Relaxed structures: amorphous Si80N11H9 at 2.334 g/cm³

A learned potential made each cell by melting and quenching, and DFT then relaxed it at 0 K.

A cell of the glass, at a fixed density (H10N12Si87), relaxed in r2SCAN+rVV10:
109
Lattice="12.3094 0 0 0 12.3094 0 0 0 12.3094" pbc="T T T"
Si 9.264 9.819 0.091
Si 11.076 12.213 0.245
Si 5.219 2.345 0.54
Si 11.76 3.238 0.495
H 9.333 5.076 0.517
Si 2.252 0.004 0.564
Si 3.362 5.517 0.578
Si 4.598 9.193 0.757
Si 9.382 1.251 1.037
Si 1.155 6.47 1.002
Si 6.508 10.616 1.017
N 10.263 2.753 1.283
H 9.476 7.04 1.386
H 7.22 4.479 1.603
Si 9.538 4.263 1.737
Si 5.878 0.452 1.798
Si 3.686 3.561 1.844
N 9.331 9.572 1.817
Si 0.379 12.029 1.89
Si 1.36 3.069 2.038
N 7.904 4.005 2.188
Si 3.741 12.18 2.306
Si 9.991 8.005 2.396
Si 0.061 8.014 2.511
Si 3.426 9.86 2.749
Si 8.075 10.389 2.784
Si 1.003 10.067 2.896
Si 0.833 5.12 2.965
H 5.894 6.743 3.106
Si 8.798 0.316 3.159
Si 10.892 5.43 3.253
Si 0.706 1.389 3.55
Si 7.547 3.789 3.836
Si 6.732 1.102 3.942
N 6.174 2.782 3.957
Si 4.567 3.414 4.011
Si 2.932 0.876 4.216
N 1.714 5.892 4.246
H 8.712 3.071 4.404
Si 5.923 6.202 4.508
N 4.577 5.062 4.631
Si 0.861 7.429 4.634
N 7.388 5.275 4.676
Si 9.391 7.794 4.652
N 3.521 2.369 4.916
Si 4.051 9.465 4.944
Si 12.159 10.607 4.971
Si 10.346 12.21 4.968
Si 7.828 9.5 5.057
Si 11.496 1.974 5.346
Si 10.89 4.401 5.34
Si 3.039 5.471 5.284
Si 8.841 5.683 5.606
Si 11.309 8.504 5.639
Si 5.884 8.279 5.784
Si 3.514 11.557 5.789
Si 2.472 8.273 6.12
Si 7.067 0.671 6.307
H 5.887 3.492 6.34
N 2.516 4.28 6.412
Si 2.769 2.619 6.497
N 3.098 6.695 6.513
Si 8.7 11.236 6.497
Si 1.3 11.536 6.594
Si 12.141 5.583 7.074
Si 0.613 1.498 7.179
Si 6.947 2.983 7.254
Si 5.182 12.138 7.323
Si 2.235 5.552 7.585
Si 8.263 4.884 7.685
Si 11.076 7.577 7.74
Si 1.775 9.706 7.897
Si 4.137 1.712 8.162
Si 5.626 8.219 8.23
Si 12.117 3.824 8.562
Si 8.964 10.29 8.833
Si 7.188 6.576 8.925
Si 11.508 0.613 8.995
Si 5.547 3.259 9.117
Si 9.169 7.82 9.056
Si 5.543 10.519 9.061
Si 0.084 8.854 9.161
Si 9.914 4.322 9.275
Si 3.859 4.91 9.255
Si 3.228 10.498 9.569
Si 3.128 0.496 9.76
Si 4.056 7.198 9.77
Si 9.865 2.061 9.869
Si 10.998 10.705 9.949
Si 1.649 7.298 10.005
Si 0.786 5.108 10.247
H 4.428 0.384 10.528
Si 7.432 11.299 10.453
Si 9.624 6.167 10.848
Si 2.679 4.095 11.11
Si 8.092 1.338 11.245
Si 11.993 1.55 11.163
Si 6.636 3.3 11.209
Si 7.166 5.769 11.185
Si 2.024 1.765 11.311
N 10.523 10.813 11.664
H 9.448 8.495 11.781
H 4.377 1.581 11.891
Si 2.801 10.179 11.858
Si 11.685 5.494 12.021
Si 5.02 7.02 11.973
Si 1.216 8.459 12.014
N 7.684 10.471 12.005
H 12.11 8.909 12.068

A cell of the glass, at a fixed density (H10N12Si87), relaxed in r2SCAN+rVV10:
109
Lattice="12.3094 0 0 0 12.3094 0 0 0 12.3094" pbc="T T T"
Si 3.694 4.153 0.181
Si 4.746 7.438 0.194
Si 9.054 10.032 0.331
Si 6.908 2.194 0.372
H 7.492 6.262 0.393
Si 1.183 6.71 0.513
Si 0.416 11.802 0.462
Si 5.162 0.612 0.66
Si 5.878 9.335 0.711
Si 11.337 7.373 0.851
H 0.368 2.27 1.022
Si 2.691 8.463 0.977
Si 3.47 2.074 1.196
H 9.988 0.442 1.514
Si 10.646 11.4 1.46
Si 1.3 1.287 1.646
Si 11.416 3.906 1.563
Si 4.973 5.579 1.608
Si 1.38 4.726 1.735
Si 9.923 5.716 1.678
Si 7.497 5.601 1.75
H 5.401 12.148 1.922
Si 7.904 3.275 2.267
Si 7.621 9.722 2.261
H 7.732 0.549 2.597
H 7.207 6.571 2.86
Si 11.179 7.604 3.1
Si 2.582 9.42 3.168
Si 4.502 2.304 3.316
Si 10.087 2.921 3.256
Si 7.192 11.748 3.447
Si 10.807 10.495 3.62
Si 9.236 8.707 3.773
Si 4.315 6.075 3.901
Si 0.404 9.184 3.907
Si 1.183 1.177 3.991
Si 2.17 5.027 3.976
Si 2.798 11.623 4.046
Si 6.492 3.194 4.117
Si 5.007 0.19 4.17
Si 2.733 2.849 4.67
Si 11.683 6.033 4.691
Si 3.929 8.243 4.701
Si 11.181 1.445 4.811
H 5.233 8.971 4.845
N 1.079 5.826 5.115
Si 10.05 4.399 5.154
Si 6.063 5.133 5.345
Si 10.527 11.695 5.562
Si 8.127 11.97 5.644
N 5.406 0.593 5.851
Si 6.795 1.695 5.92
Si 8.264 5.723 6.149
Si 8.997 7.957 6.069
Si 0.586 8.979 6.215
Si 2.618 11.612 6.366
Si 11.266 7.368 6.544
N 7.073 10.795 6.52
Si 10.737 2.793 6.768
Si 1.303 5.686 6.84
Si 2.756 8.178 6.798
Si 0.202 11.114 6.928
Si 3.228 3.21 6.977
Si 5.619 11.674 7.035
N 4.06 10.921 7.129
N 1.729 4.088 7.168
N 6.472 2.59 7.403
Si 5.442 4.063 7.367
Si 7.866 9.523 7.448
N 2.639 6.579 7.513
Si 2.106 1.13 7.632
N 12.085 6.166 7.584
Si 0.551 2.922 7.724
H 9.177 12.171 8.14
Si 3.883 9.61 8.264
N 6.091 0 8.598
Si 8.45 5.191 8.554
Si 9.438 10.841 8.794
Si 6.504 1.667 8.874
Si 9.418 2.932 8.946
Si 6.044 8.966 8.92
Si 11.748 10.965 9.124
Si 11.897 5.861 9.298
Si 2.992 6.469 9.253
Si 6.251 5.129 9.415
N 8.087 1.926 9.556
Si 3.583 2.33 9.567
Si 0.483 3.796 9.838
Si 2.194 0.479 9.871
Si 6.343 11.086 9.874
N 5.268 2.228 9.965
Si 5.133 7.118 10.094
Si 9.794 6.309 10.169
Si 3.067 10.66 10.329
Si 2.677 4.337 10.354
Si 1.126 7.138 10.469
Si 12.239 9.153 10.515
Si 12.27 0.435 10.651
Si 11.164 2.56 10.767
Si 8.41 11.29 10.828
Si 8.366 1.234 11.147
Si 5.681 3.546 11.132
Si 10.209 8.355 11.432
H 9.752 1.573 11.593
H 8.38 3.975 11.58
Si 4.947 11.04 11.679
Si 9.646 4.708 11.924
Si 1.54 9.972 11.954
N 10.862 3.471 12.235

A cell of the glass, at a fixed density (H10N12Si88), relaxed in r2SCAN+rVV10:
110
Lattice="12.3532 0 0 0 12.3532 0 0 0 12.3532" pbc="T T T"
H 3.049 0.113 0.028
Si 11.062 0.869 0.046
Si 6.042 1.311 0.007
Si 1.066 10.77 0.477
Si 3.137 9.555 0.554
N 5.723 6.461 0.754
Si 8.251 8.525 0.753
Si 2.577 5.011 1.137
Si 1.117 6.868 1.062
Si 5.173 10.665 1.134
Si 9.463 11.78 1.119
Si 0.483 1.718 1.408
Si 11.244 10.021 1.358
Si 9.061 6.411 1.478
Si 11.491 5.947 1.953
Si 5.126 1.837 2.228
Si 1.687 12.216 2.178
Si 6.68 9.347 2.3
Si 9.509 2.91 2.359
Si 2.543 8.177 2.362
N 7.795 5.726 2.495
Si 6.188 6.359 2.456
Si 3.991 12.053 2.639
Si 4.086 4.011 2.656
H 3.689 7.309 2.724
Si 8.743 0.755 3.003
Si 11.67 2.672 3.186
N 6.161 7.937 3.206
N 5.16 5.275 3.317
H 7.227 10.336 3.286
Si 11.579 9.512 3.628
Si 8.501 4.645 3.672
Si 0.13 4.756 3.775
Si 6.626 1.339 3.956
H 8.55 9.088 4.144
Si 0.506 11.514 4.079
Si 2.369 4.124 4.298
Si 1.267 8.564 4.311
Si 4.226 10.596 4.633
Si 5.734 8.378 4.832
Si 12.097 1.153 4.914
Si 9.738 8.557 4.85
Si 4.969 5.377 5.045
Si 9.414 0.015 5.126
Si 7.296 3.269 5.152
Si 9.472 6.211 5.177
H 9.434 10.888 5.162
N 3.262 5.23 5.358
Si 5.273 0.111 5.544
Si 2.029 10.477 5.495
H 6.813 9.093 5.568
Si 1.63 2.332 5.662
N 5.809 4.006 5.722
N 5.606 6.856 5.72
Si 11.625 5.622 5.758
H 8.266 0.37 6.016
N 10.782 0.694 5.965
Si 0.663 7.409 6.226
H 3.794 8.469 6.427
Si 3.577 1.499 6.636
Si 2.328 5.819 6.733
Si 5.024 3.249 7.113
Si 8.564 2.713 7.211
Si 9.472 8.801 7.247
Si 1.285 3.822 7.438
Si 8.582 6.563 7.356
Si 6.26 6.681 7.399
Si 10.408 1.134 7.603
Si 6.254 12.008 7.57
Si 1.088 10.548 7.739
Si 3.884 8.036 7.854
Si 11.55 4.95 8.049
N 3.429 6.345 7.961
Si 11.693 8.967 8.221
Si 6.618 1.919 8.317
Si 7.929 10.471 8.252
N 11.89 1.535 8.413
Si 4.717 5.187 8.368
N 5.566 7.985 8.399
Si 9.274 4.546 8.454
Si 0.719 0.29 8.888
Si 2.852 1.283 8.944
Si 2.916 9.734 9.048
Si 9.513 11.883 9.103
Si 4.727 11.262 9.178
Si 0.071 3.022 9.251
Si 12.108 6.93 9.318
N 3.947 0.278 9.875
H 8.922 0.468 10.122
Si 10.888 10.269 10.13
Si 5.649 8.248 10.16
Si 6.628 10.374 10.284
Si 4.786 4.324 10.508
Si 6.552 2.76 10.557
Si 8.647 3.711 10.614
Si 2.916 2.882 10.714
H 2.05 5.468 10.701
Si 3.35 8.356 10.936
Si 1.519 6.843 10.965
Si 0.032 11.822 11.002
Si 10.727 6.627 11.152
Si 3.936 0.916 11.487
Si 8.646 5.754 11.594
Si 6.843 7.14 11.862
Si 10.268 8.85 11.958
Si 10.054 2.967 12.32
Si 1.311 3.437 12.319
Si 11.639 4.682 12.323
Si 4.386 5.769 12.283
Si 7.14 11.559 12.316

A cell of the glass, at a fixed density (H10N12Si88), relaxed in r2SCAN+rVV10:
110
Lattice="12.3532 0 0 0 12.3532 0 0 0 12.3532" pbc="T T T"
H 1.041 4.331 0.121
Si 1.973 6.731 0.1
Si 3.261 8.682 0.149
Si 12.021 3.794 0.179
Si 8.293 1.026 0.302
Si 11.381 6.721 0.491
N 1.099 12.257 0.539
N 11.749 9.8 0.592
Si 11.807 11.663 0.643
Si 5.572 9.092 0.704
Si 9.911 9.298 0.686
Si 3.32 4.989 0.765
N 11.122 5.06 0.906
Si 2.497 11.298 0.921
N 12.074 2.317 1.034
Si 1.306 1.56 1.114
N 0.583 7.303 1.063
N 2.105 9.625 1.107
N 10.072 7.644 1.158
Si 6.5 7.099 1.605
Si 0.652 8.916 1.693
Si 9.58 4.585 1.757
Si 8.788 6.766 2.004
Si 7.583 12.166 2.173
Si 5.739 10.734 2.299
Si 4.868 1.64 2.36
Si 9.247 10.646 2.574
Si 11.47 1.92 2.656
Si 3.807 11.94 2.714
Si 11.049 12.041 2.772
Si 2.918 5.045 3.058
Si 1.347 1.8 3.465
Si 6.787 1.338 3.726
Si 4.653 3.561 3.717
Si 10.756 3.784 3.727
Si 7.136 3.671 3.763
Si 0.883 4.045 3.853
Si 5.819 7.25 3.907
Si 0.324 9.147 4.104
Si 6.395 9.489 4.128
H 12.166 6.265 4.191
Si 9.181 7.346 4.214
Si 3.594 6.857 4.355
Si 8.67 9.568 4.542
Si 12.22 11.386 4.645
Si 11.361 7.356 4.833
Si 3.685 11.646 5.028
Si 1.667 0.404 5.293
N 6.377 6.272 5.316
H 5.778 10.088 5.332
Si 2.167 8.344 5.363
Si 5.657 0.424 5.619
Si 10.201 2.488 5.75
Si 3.939 3.663 5.948
Si 7.996 3.416 5.977
Si 1.694 4.39 6.013
Si 7.997 6.432 5.955
Si 10.66 0.012 6.129
Si 4.871 5.852 6.16
Si 3.617 9.812 6.508
N 8.671 4.955 6.588
Si 8.98 10.803 6.559
Si 1.348 6.569 6.679
N 10.996 3.406 7.053
Si 11.439 6.806 7.137
Si 4.762 1.881 7.196
Si 6.884 11.55 7.214
Si 1.187 1.177 7.496
Si 0.332 3.313 7.54
Si 5.797 9.444 7.509
Si 10.076 4.802 7.603
Si 7.66 7.956 7.724
Si 6.834 2.622 7.934
Si 11.717 12.286 8.213
Si 3.211 0.684 8.561
Si 4.656 5.842 8.564
Si 2.521 6.719 8.624
Si 9.297 9.455 8.573
Si 2.978 10.644 8.641
H 2.837 8.174 8.819
Si 11.419 8.511 8.754
Si 7.56 0.668 9.011
Si 0.554 10.375 9.025
N 9.661 4.419 9.236
Si 6.332 4.387 9.338
Si 9.947 0.886 9.504
Si 7.382 6.541 9.535
Si 4.958 9.521 9.665
Si 0.629 3.939 9.845
H 3.236 1.207 9.959
Si 10.074 3.094 10.285
Si 1.136 6.128 10.342
Si 5.325 7.241 10.36
Si 9.32 5.681 10.475
Si 11.293 6.963 10.503
H 0.397 10.592 10.509
H 2.125 3.149 10.782
N 11.712 3.395 10.868
Si 8.861 10.068 10.957
H 3.143 9.266 11.135
Si 6.535 0.39 11.223
Si 6.466 10.377 11.268
Si 6.408 3.852 11.631
Si 9.943 12.133 11.552
H 12.069 9.508 12.005
H 3.441 11.392 12.12
Si 2.905 2.817 12.208
Si 8.641 3.382 12.231
Si 5.11 1.986 12.292
Si 5.384 5.814 12.352

A cell of the glass, at a fixed density (H10N12Si88), relaxed in r2SCAN+rVV10:
110
Lattice="12.3532 0 0 0 12.3532 0 0 0 12.3532" pbc="T T T"
Si 8.001 1.027 0.169
Si 8.744 8.618 0.479
H 5.837 6.12 0.591
Si 2.185 2.968 0.7
Si 8.256 4.765 0.723
Si 4.93 10.527 0.666
H 4.739 0.911 0.823
Si 1.229 6.57 0.812
Si 11.007 8.541 0.838
Si 11.552 0.078 1.031
Si 2.67 11.33 1.058
Si 10.506 4.405 1.326
Si 2.947 5.074 1.381
Si 2.368 8.453 1.584
N 1.608 10.036 1.577
Si 12.245 10.281 1.782
N 8.226 1.315 1.891
Si 11.568 6.493 1.885
Si 0.641 1.726 1.991
Si 9.578 0.236 2.352
H 5.129 2.523 2.441
Si 7.624 8.84 2.494
H 5.727 4.963 2.673
Si 7.212 5.018 2.773
Si 2.444 0.572 2.929
Si 5.567 9.982 2.92
Si 11.241 2.898 3.073
Si 3.837 7.898 3.256
Si 8.297 10.871 3.379
Si 4.434 1.707 3.481
Si 8.202 2.033 3.465
N 9.996 1.595 3.644
Si 3.275 5.673 3.645
N 7.739 3.646 3.726
N 6.573 11.238 3.78
Si 7.816 7.01 3.916
Si 11.998 9.735 3.993
Si 11.878 7.318 4.06
H 4.02 2.677 4.545
Si 5.986 0.296 4.633
Si 3.68 9.694 4.638
H 7.347 3.699 4.67
N 7.493 1.177 4.821
Si 1.249 5.857 4.864
Si 10.102 10.799 4.889
Si 12.064 3.913 5.043
Si 9.812 6.987 5.102
Si 1.795 0.265 5.204
Si 10.433 0.797 5.279
Si 1.417 10.347 5.35
Si 4.72 5.591 5.518
Si 6.453 7.228 5.88
Si 0.085 1.731 5.976
H 5.154 4.228 5.982
N 5.191 0.07 6.171
Si 10.211 4.881 6.184
Si 9.367 9.081 6.232
Si 8.426 1.322 6.332
Si 5.121 9.141 6.427
H 7.912 9.3 6.45
Si 2.8 6.381 6.621
Si 3.573 0.643 6.655
H 0.803 7.835 6.906
Si 8.517 3.475 7.16
Si 0.519 9.272 7.241
Si 5.486 11.226 7.494
N 10.956 5.374 7.691
H 8.596 10.917 7.802
Si 7.812 6.822 7.893
Si 3.628 8.213 7.961
Si 10.714 8.979 8.047
Si 3.484 2.479 8.069
Si 2.938 4.737 8.17
Si 12.04 1.801 8.304
Si 8.463 12.337 8.261
Si 6.994 4.694 8.418
Si 10.147 6.753 8.43
Si 3.443 11.602 8.566
Si 11.585 4.17 8.781
Si 2.109 9.763 8.789
Si 5.723 2.29 8.897
Si 6.417 0.077 9.334
Si 4.89 5.303 9.273
Si 10.51 0.277 9.402
Si 1.69 1.799 9.496
Si 8.675 3.528 9.598
Si 1.197 5.094 9.657
Si 4.951 7.535 9.763
Si 7.244 7.919 9.914
Si 10.434 10.271 9.939
N 10.356 4.211 10.191
Si 2.9 0.244 10.65
Si 10.373 6.043 10.632
N 4.771 4.725 10.927
Si 8.233 9.871 10.93
Si 5.365 3.106 11.04
Si 0.266 6.746 10.984
Si 1.036 3.34 11.117
Si 1.836 9.898 11.09
Si 12.049 9.008 11.153
N 4.188 7.339 11.34
Si 10.245 1.039 11.627
Si 7.56 3.07 11.631
Si 11.093 3.281 11.642
Si 6.68 11.566 11.574
Si 8.372 6.64 11.671
N 2.051 11.537 11.748
Si 3.661 8.797 12.082
Si 3.959 1.688 12.174
Si 4.565 5.869 12.195

A cell of the glass, at a fixed density (H10N12Si88), relaxed in r2SCAN+rVV10:
110
Lattice="12.3532 0 0 0 12.3532 0 0 0 12.3532" pbc="T T T"
Si 4.774 0.861 0.077
Si 8.921 6.565 0.143
Si 6.861 10.297 0.279
Si 12.323 3.611 0.629
H 3.56 4.21 0.598
Si 0.147 7.379 0.797
Si 1.827 11.644 0.756
Si 8.292 8.645 0.972
H 2.094 4.387 1.092
H 6.699 4.481 1.207
Si 1.71 1.528 1.343
N 1.161 4.478 1.494
Si 3.483 8.468 1.471
H 6.631 11.008 1.583
Si 9.914 12.349 1.805
N 11.34 2.92 1.933
Si 8.069 1.482 1.988
Si 3.907 1.924 1.963
Si 9.709 10.055 2.105
Si 9.168 5.456 2.262
Si 0.94 5.924 2.388
Si 9.669 3.202 2.452
Si 11.514 8.604 2.49
H 5.739 7.731 2.601
Si 2.509 10.329 2.55
H 4.471 3.987 2.724
Si 7.157 8.076 2.927
Si 0.151 2.074 3.035
Si 11.158 6.33 3.213
Si 2.978 6.812 3.159
Si 11.213 0.256 3.816
Si 4.253 5.004 3.829
Si 0.81 9.481 3.85
N 7.153 9.422 4.042
Si 4.353 0.889 4.056
Si 6.712 1.293 4.061
Si 7.988 6.346 4.2
Si 8.635 10.293 4.22
Si 3.986 10.917 4.285
Si 9.457 3.345 4.815
Si 0.642 3.442 4.994
Si 1.963 7.882 4.998
Si 5.713 9.469 5.007
Si 11.213 4.964 5.133
Si 6.182 5.232 5.1
H 5.192 8.073 5.086
N 10.029 9.591 5.057
Si 11.528 10.584 5.058
Si 7.171 3.162 5.404
Si 8.029 12.235 5.396
Si 9.926 1.193 5.515
Si 2.819 4.324 5.53
N 3.414 1.217 5.591
N 8.825 6.923 5.639
Si 10.122 8.095 5.875
Si 12.305 7.1 6.007
Si 3.36 11.956 6.292
H 6.099 9.86 6.39
Si 3.337 2.47 6.848
Si 2.806 8.171 7.119
Si 12.161 2.824 7.2
Si 3.438 5.903 7.157
Si 8.6 6.822 7.445
Si 11.781 10.863 7.377
Si 11.058 0.772 7.512
Si 10.935 4.87 7.478
Si 5.682 5.292 7.453
N 9.645 8.194 7.53
Si 7.463 11.995 7.693
Si 6.582 3.069 7.754
Si 1.502 11.714 7.924
N 9.305 5.304 7.975
Si 5.109 11.766 7.951
Si 0.143 6.44 8.231
Si 4.216 9.551 8.401
Si 4.816 1.739 8.554
Si 1.618 3.076 8.58
Si 10.348 9.286 8.661
N 7.972 2.949 8.844
Si 2.065 5.344 8.899
Si 6.689 6.781 8.988
Si 8.342 10.379 9.177
Si 8.298 1.31 9.291
H 7.402 9.216 9.294
Si 8.867 4.35 9.359
Si 2.532 10.481 9.619
Si 10.717 1.193 9.922
Si 11.629 7.744 9.907
Si 0.624 0.143 9.966
Si 4.918 7.993 10.007
Si 3.309 6.299 10.643
Si 1.008 9.092 10.64
Si 1.631 2.031 10.702
Si 3.932 2.22 10.704
N 7.644 0.844 10.84
Si 10.431 3.397 10.771
Si 7.588 5.582 10.822
Si 8.198 11.55 11.2
Si 4.23 4.359 11.624
Si 3.616 11.283 11.6
N 11.468 4.476 11.718
Si 11.102 6.239 11.744
Si 0.095 10.942 11.689
H 9.391 2.95 11.777
Si 10.403 12.051 11.866
Si 4.867 9.318 12.044
Si 6.46 4.029 12.148
Si 2.134 7.74 12.095
Si 6.929 1.682 12.22
N 0.973 2.387 12.289
